Relaxed structures from a DFT study of Si in place of Hf at the 180° domain wall on (010) in polar orthorhombic (Pca21) Hf0.5Zr0.5O2

They can include metastable forms and reference structures, such as a clean host or a free molecule. Learned potentials proposed many of the starting structures, and made any amorphous part.

The defect with the wall at one place (Hf35O144SiZr36), relaxed in r2SCAN+rVV10:
216
Lattice="5.1317 5.1459 0 -5.1317 5.1459 0 -0.1267 0.0529 44.6386" pbc="T T T"
O 1.295 3.727 -0.002
O -1.252 3.982 0.005
O 3.88 3.982 0.005
O -3.84 6.202 0.012
O 1.291 6.201 0.012
O 1.295 8.873 -0.002
Hf 0.068 2.501 1.182
Zr -2.464 5.224 1.203
Zr 2.668 5.224 1.203
Hf 0.068 7.647 1.182
O -0.732 0.778 2.222
O 1.83 1.901 2.185
O -0.732 5.924 2.222
O 1.83 7.047 2.184
O -0.846 3.387 2.75
O -0.846 8.533 2.75
O -3.412 4.438 2.796
O 1.72 4.438 2.796
Zr -2.575 2.732 3.823
Zr 2.557 2.733 3.823
Hf -0.011 5.013 3.84
Hf -0.011 10.159 3.84
O -1.264 1.391 4.794
O -3.845 6.358 4.79
O 1.286 6.358 4.789
O -1.264 6.537 4.794
O 1.291 3.798 5.186
O -1.257 3.949 5.184
O 3.875 3.949 5.184
O 1.291 8.944 5.186
Hf 0.013 2.424 6.135
Zr -2.553 5.316 6.142
Zr 2.579 5.316 6.142
Hf 0.013 7.57 6.134
O -0.68 0.703 7.119
O 1.873 1.935 7.095
O -0.679 5.848 7.118
O 1.873 7.082 7.093
O -0.684 3.277 7.821
O -3.26 4.506 7.845
O 1.871 4.507 7.846
O -0.686 8.423 7.82
Zr -2.554 2.743 8.794
Zr 2.578 2.746 8.794
Hf 0.011 4.992 8.802
Hf 0.011 10.135 8.802
O -1.256 1.359 9.739
O -3.84 6.376 9.734
O 1.292 6.377 9.731
O -1.258 6.509 9.732
O 1.293 3.803 10.161
O -1.255 3.931 10.158
O 3.877 3.936 10.163
O 1.294 8.949 10.159
Hf 0.015 2.414 11.082
Zr -2.547 5.316 11.091
Zr 2.575 5.318 11.096
Hf 0.016 7.561 11.091
O 1.88 7.079 12.049
O -0.699 0.715 12.098
O -0.67 5.838 12.062
O -3.261 7.069 12.053
O -0.662 3.264 12.777
O -3.244 4.492 12.789
O 1.893 4.498 12.799
O -0.67 8.417 12.777
Zr -2.508 2.736 13.746
Hf 0.039 10.133 13.748
Zr 2.582 2.736 13.752
Hf 0.029 4.987 13.756
O -3.819 6.348 14.697
O 1.326 6.358 14.686
O -1.231 6.516 14.684
O -1.21 1.373 14.798
O 1.295 3.782 15.101
O -1.242 3.969 15.095
O 1.317 8.924 15.075
O -1.236 9.102 15.11
Hf 0.031 7.582 16.008
Hf 0.032 2.413 16.124
Zr -2.561 5.305 16.061
Zr 2.605 5.311 16.062
O 1.867 1.965 16.974
O 1.811 7.045 16.997
O -0.837 6.01 17.113
O -0.68 0.725 17.344
O -0.866 3.377 17.62
O 1.719 4.515 17.633
O -3.495 4.583 17.683
O -0.585 8.55 17.689
Zr 2.675 2.837 18.576
Si 0.111 10.013 18.561
Zr -2.593 2.742 18.657
Hf -0.019 5.05 18.654
O 0.857 0.97 19.614
O 3.892 4.407 19.671
O 1.088 6.316 19.745
O -1.504 6.737 19.825
O 1.118 8.844 19.795
O 1.259 3.619 19.867
O -1.372 4.214 19.893
O -1.647 1.72 20.059
Hf -0.153 2.634 21.044
Zr -2.839 5.25 20.968
Zr 2.48 5.236 21.015
Hf -0.114 7.75 21.046
O -1.57 8.755 22.072
O 1.163 1.558 22.215
O -4.111 4.155 22.211
O 1.059 4.18 22.237
O -1.478 3.629 22.28
O -1.431 6.222 22.299
O 1.152 6.723 22.286
O 3.72 6.196 22.412
Zr 2.473 2.591 23.486
Hf -0.128 5.209 23.501
Hf -0.066 0.08 23.561
Zr 2.495 7.7 23.551
O 3.736 4.078 24.6
O 1.167 3.697 24.67
O -1.387 4.099 24.699
O 1.171 8.85 24.666
O 1.077 1.192 24.819
O 1.055 6.31 24.845
O -1.486 1.467 24.925
O -1.502 6.633 24.856
Hf -0.161 2.748 25.94
Zr -2.741 5.082 25.949
Zr 2.391 5.064 25.929
Hf -0.164 7.861 25.918
O -1.955 3.311 26.932
O 3.181 3.299 26.896
O 0.608 4.452 26.949
O 0.581 9.604 26.919
O 0.679 1.856 27.538
O 0.661 7.017 27.548
O -1.885 5.885 27.582
O 3.22 5.869 27.594
Hf -0.104 0.192 28.58
Hf -0.096 5.343 28.592
Zr -2.662 7.609 28.57
Zr 2.466 7.6 28.578
O 1.166 3.818 29.532
O -1.383 3.977 29.533
O 3.747 3.972 29.526
O 1.163 8.967 29.524
O -1.384 1.393 29.941
O -3.969 6.4 29.929
O 1.161 6.4 29.941
O -1.388 6.544 29.938
Hf -0.104 2.773 30.878
Zr -2.674 5.026 30.882
Zr 2.461 5.023 30.885
Hf -0.104 7.921 30.878
O -1.97 3.257 31.834
O -1.966 8.404 31.834
O 0.589 4.492 31.86
O 0.586 9.64 31.857
O 0.594 1.918 32.565
O -1.96 5.829 32.59
O 3.17 5.828 32.592
O 0.591 7.067 32.567
Hf -0.094 0.201 33.546
Hf -0.094 5.347 33.546
Zr -2.66 7.59 33.538
Zr 2.472 7.591 33.537
O 1.179 3.829 34.477
O -1.371 3.956 34.475
O 3.761 3.956 34.475
O 1.178 8.976 34.476
O -1.372 1.384 34.905
O -3.954 6.401 34.902
O 1.178 6.401 34.902
O -1.373 6.53 34.905
Hf -0.089 2.771 35.829
Zr -2.656 5.016 35.837
Zr 2.476 5.017 35.837
Hf -0.089 7.917 35.829
O -1.949 3.256 36.791
O -4.525 4.483 36.817
O 0.607 4.483 36.817
O -1.948 8.402 36.792
O 0.597 1.913 37.518
O -1.957 5.825 37.544
O 3.175 5.825 37.543
O 0.597 7.059 37.518
Hf -0.096 0.191 38.496
Hf -0.096 5.337 38.496
Zr -2.662 7.591 38.489
Zr 2.469 7.591 38.489
O 1.175 3.812 39.454
O -1.373 3.963 39.452
O 3.759 3.964 39.452
O 1.175 8.958 39.454
O -1.371 1.405 39.847
O -3.952 6.368 39.841
O 1.179 6.368 39.842
O -1.371 6.551 39.847
Hf -0.072 2.748 40.792
Zr -2.64 5.029 40.809
Zr 2.492 5.029 40.809
Hf -0.072 7.894 40.792
O -1.792 3.331 41.848
O -1.792 8.477 41.848
O -4.358 4.365 41.895
O 0.774 4.365 41.895
O 0.647 1.831 42.41
O -1.915 5.865 42.449
O 3.217 5.865 42.449
O 0.647 6.977 42.41
Hf -0.158 0.112 43.448
Hf -0.158 5.258 43.448
Zr -2.759 7.686 43.426
Zr 2.373 7.686 43.426
O -1.386 1.561 44.622
O -1.386 6.707 44.622
